Relaxed surfaces of RuO2 (P42/mnm)

Miller indices refer to the conventional cell with roughly a = 4.5 Å, c = 3.1 Å. A slab's termination, or an adsorbate's site, needn't be the most stable one. Unless it was free, the lattice is the bulk crystal's, which may come from another functional.

A (110) slab with N added as an adsorbate (1 N, 24 O and 12 Ru atoms), relaxed in RPBE with the first 22 atoms held:
37
Lattice="6.2614 0 0 0 6.4536 0 0 0 23.3842" pbc="T T F"
O 0 0 6.03
O 3.131 0 6.03
Ru 1.565 0 7.127
Ru 4.696 0 7.127
O 1.565 2.002 7.156
O 4.696 2.002 7.156
O 1.565 4.452 7.156
O 4.696 4.452 7.156
Ru 0 3.227 7.312
Ru 3.131 3.227 7.312
O 0 0 8.476
O 3.131 0 8.476
O 0 3.227 9.201
O 3.131 3.227 9.201
Ru 0 0 10.442
Ru 3.131 0 10.442
O 1.565 1.25 10.442
O 4.696 1.25 10.442
Ru 1.565 3.227 10.442
Ru 4.696 3.227 10.442
O 1.565 5.204 10.442
O 4.696 5.204 10.442
O 0 3.227 11.658
O 3.131 3.227 11.67
O 0 0 12.407
O 3.131 0 12.408
Ru 3.131 3.227 13.529
O 1.587 1.99 13.727
O 4.674 1.99 13.727
O 1.587 4.464 13.727
O 4.674 4.464 13.727
Ru 1.59 0 13.756
Ru 4.672 0 13.756
Ru 0 3.227 14.113
O 0 0 14.796
O 3.131 0 14.932
N 0 3.227 15.73

A (110) slab (24 O and 12 Ru atoms), relaxed in RPBE with the first 22 atoms held:
36
Lattice="6.2614 0 0 0 6.4536 0 0 0 23.3842" pbc="T T F"
O 0 0 6.03
O 3.131 0 6.03
Ru 1.565 0 7.127
Ru 4.696 0 7.127
O 1.565 2.002 7.156
O 4.696 2.002 7.156
O 1.565 4.452 7.156
O 4.696 4.452 7.156
Ru 0 3.227 7.312
Ru 3.131 3.227 7.312
O 0 0 8.476
O 3.131 0 8.476
O 0 3.227 9.201
O 3.131 3.227 9.201
Ru 0 0 10.442
Ru 3.131 0 10.442
O 1.565 1.25 10.442
O 4.696 1.25 10.442
Ru 1.565 3.227 10.442
Ru 4.696 3.227 10.442
O 1.565 5.204 10.442
O 4.696 5.204 10.442
O 0 3.227 11.686
O 3.131 3.227 11.684
O 0 0 12.409
O 3.131 0 12.41
Ru 0 3.227 13.576
Ru 3.131 3.227 13.572
O 1.57 2.001 13.73
O 4.691 2.001 13.73
O 1.57 4.452 13.73
O 4.691 4.452 13.73
Ru 1.593 0 13.762
Ru 4.668 0 13.762
O 0 0 14.792
O 3.131 0 14.939

A (110) slab with C added as an adsorbate (1 C, 24 O and 12 Ru atoms), relaxed in RPBE with the first 22 atoms held:
37
Lattice="6.2614 0 0 0 6.4536 0 0 0 23.3842" pbc="T T F"
O 0 0 6.03
O 3.131 0 6.03
Ru 1.565 0 7.127
Ru 4.696 0 7.127
O 1.565 2.002 7.156
O 4.696 2.002 7.156
O 1.565 4.452 7.156
O 4.696 4.452 7.156
Ru 0 3.227 7.312
Ru 3.131 3.227 7.312
O 0 0 8.476
O 3.131 0 8.476
O 0 3.227 9.201
O 3.131 3.227 9.201
Ru 0 0 10.442
Ru 3.131 0 10.442
O 1.565 1.25 10.442
O 4.696 1.25 10.442
Ru 1.565 3.227 10.442
Ru 4.696 3.227 10.442
O 1.565 5.204 10.442
O 4.696 5.204 10.442
O 3.144 3.234 11.687
O 6.248 3.234 11.687
O 3.169 0.012 12.401
O 6.223 0.012 12.401
O 1.565 4.487 13.509
O 1.565 1.922 13.605
Ru 3.174 3.278 13.643
Ru 6.218 3.278 13.643
Ru 1.565 6.318 13.662
Ru 4.696 0.052 13.786
O 4.696 2.038 13.864
O 4.696 4.494 13.852
C 1.565 2.611 14.747
O 0.025 0.015 14.828
O 3.106 0.015 14.828

A (110) slab with C added as an adsorbate (1 C, 24 O and 12 Ru atoms), relaxed in RPBE with the first 22 atoms held:
37
Lattice="6.2614 0 0 0 6.4536 0 0 0 23.3842" pbc="T T F"
O 0 0 6.03
O 3.131 0 6.03
Ru 1.565 0 7.127
Ru 4.696 0 7.127
O 1.565 2.002 7.156
O 4.696 2.002 7.156
O 1.565 4.452 7.156
O 4.696 4.452 7.156
Ru 0 3.227 7.312
Ru 3.131 3.227 7.312
O 0 0 8.476
O 3.131 0 8.476
O 0 3.227 9.201
O 3.131 3.227 9.201
Ru 0 0 10.442
Ru 3.131 0 10.442
O 1.565 1.25 10.442
O 4.696 1.25 10.442
Ru 1.565 3.227 10.442
Ru 4.696 3.227 10.442
O 1.565 5.204 10.442
O 4.696 5.204 10.442
O 0 3.227 11.607
O 3.131 3.227 11.69
O 0 0 12.407
O 3.131 0 12.428
Ru 3.131 3.227 13.554
Ru 1.606 0 13.789
Ru 4.655 0 13.789
O 1.616 1.98 13.779
O 4.645 1.98 13.779
O 1.616 4.474 13.779
O 4.645 4.474 13.779
Ru 0 3.227 14.16
O 0 0 14.784
O 3.131 0 14.982
C 0 3.227 15.821

A (110) slab with C added as an adsorbate (1 C, 24 O and 12 Ru atoms), relaxed in RPBE with the first 22 atoms held:
37
Lattice="6.2614 0 0 0 6.4536 0 0 0 23.3842" pbc="T T F"
O 0 0 6.03
O 3.131 0 6.03
Ru 1.565 0 7.127
Ru 4.696 0 7.127
O 1.565 2.002 7.156
O 4.696 2.002 7.156
O 1.565 4.452 7.156
O 4.696 4.452 7.156
Ru 0 3.227 7.312
Ru 3.131 3.227 7.312
O 0 0 8.476
O 3.131 0 8.476
O 0 3.227 9.201
O 3.131 3.227 9.201
Ru 0 0 10.442
Ru 3.131 0 10.442
O 1.565 1.25 10.442
O 4.696 1.25 10.442
Ru 1.565 3.227 10.442
Ru 4.696 3.227 10.442
O 1.565 5.204 10.442
O 4.696 5.204 10.442
O 3.139 3.227 11.694
O 6.253 3.227 11.694
O 3.195 6.452 12.45
O 6.197 6.452 12.45
Ru 3.139 3.225 13.601
Ru 6.253 3.225 13.601
Ru 1.565 6.452 13.564
O 1.565 1.991 13.691
O 1.565 4.46 13.692
Ru 4.696 6.452 13.703
O 4.696 1.956 13.816
O 4.696 4.494 13.817
C 1.565 0.002 15.636
O 0.388 0.004 15.992
O 2.742 0.004 15.992
